Relaxed structures: Pm-3m CsPbBr3(110) on Fm-3m PbS(110)

1 cell of CsPbBr3(110) on 2 of PbS(110), with [001] along [001]; the film is strained by +1.1% and +1.1% in the plane and −0.8% along its normal. The learned potential PET-MAD placed the film on the substrate, for up to three pairs of terminations. DFT then relaxed up to 6 Å on each side of the interface, with the rest of the substrate held and the rest of the film rigid, and the same atoms of each slab alone.

The interface (15 Br, 5 Cs, 27 Pb and 22 S atoms), relaxed in r2SCAN+rVV10:
69
Lattice="0 5.9444 0 -8.4066 0 0 0 0 56" pbc="T T F"
Pb -8.405 0.223 7.041
Pb -4.202 0.223 7.041
S -4.206 2.885 7.117
S -0.003 2.885 7.117
S -6.305 0.034 8.891
S -2.101 0.034 8.891
Pb -6.307 3.016 8.959
Pb -2.104 3.016 8.959
Pb -4.205 0.081 11.262
Pb -0.002 0.081 11.262
S -8.404 2.871 11.29
S -4.201 2.871 11.29
S -6.305 0 13.285
S -2.102 0 13.285
Pb -6.305 2.972 13.285
Pb -2.102 2.972 13.285
Pb -4.203 0 15.386
Pb 0 0 15.386
S -4.203 2.972 15.386
S 0 2.972 15.386
S -6.305 0 17.488
S -2.102 0 17.488
Pb -6.305 2.972 17.488
Pb -2.102 2.972 17.488
Pb -4.203 0 19.59
Pb 0 0 19.59
S -4.203 2.972 19.59
S 0 2.972 19.59
S -6.305 0 21.691
S -2.102 0 21.691
Pb -6.305 2.972 21.691
Pb -2.102 2.972 21.691
Pb -8.4 0.06 23.716
S -8.395 2.899 23.699
S -4.214 2.98 23.791
Pb -4.201 5.939 23.759
S -6.267 0.01 25.954
S -2.156 0.021 25.973
Pb -6.272 2.984 25.992
Pb -2.102 2.998 25.993
S -4.172 2.902 27.841
Pb -4.209 0.189 27.909
Pb 0 5.877 27.878
S -0.019 3.031 28.06
Br -6.569 0.637 30.358
Br -1.937 5.896 30.398
Pb -0.455 2.481 30.853
Cs -4.718 3.727 31.135
Br -2.418 2.502 33.351
Br -7.213 2.837 33.364
Pb -4.8 2.535 35.246
Br -4.8 5.507 35.246
Cs -0.597 5.507 35.246
Br -6.901 2.535 37.31
Br -2.698 2.535 37.31
Pb -0.597 2.535 39.373
Cs -4.8 5.507 39.373
Br -0.597 5.507 39.373
Br -6.901 2.535 41.437
Br -2.698 2.535 41.437
Pb -4.8 2.535 43.501
Br -4.8 5.507 43.501
Cs -0.597 5.507 43.501
Br -7.391 2.531 45.173
Br -2.952 2.532 45.806
Cs -4.855 5.509 47.208
Br -0.422 5.5 47.342
Pb -0.229 2.534 47.708
Br -6.13 2.534 48.935

The strained slab of Pm-3m CsPbBr3(110) alone (15 Br, 5 Cs and 5 Pb atoms), relaxed in r2SCAN+rVV10:
25
Lattice="0 5.9444 0 -8.4066 0 0 0 0 33.6" pbc="T T F"
Br -6.152 2.536 7.267
Pb -0.25 2.535 8.498
Br -0.431 5.506 8.863
Cs -4.887 5.509 8.992
Br -2.951 2.536 10.379
Br -7.39 2.534 11.011
Pb -4.805 2.538 12.679
Br -4.805 5.51 12.679
Cs -0.602 5.51 12.679
Br -6.907 2.538 14.743
Br -2.704 2.538 14.743
Pb -0.602 2.538 16.806
Cs -4.805 5.51 16.806
Br -0.602 5.51 16.806
Br -6.907 2.538 18.87
Br -2.704 2.538 18.87
Pb -4.805 2.538 20.933
Br -4.805 5.51 20.933
Cs -0.602 5.51 20.933
Br -7.397 2.533 22.605
Br -2.958 2.535 23.239
Cs -4.861 5.511 24.641
Br -0.427 5.503 24.775
Pb -0.235 2.536 25.14
Br -6.136 2.537 26.368
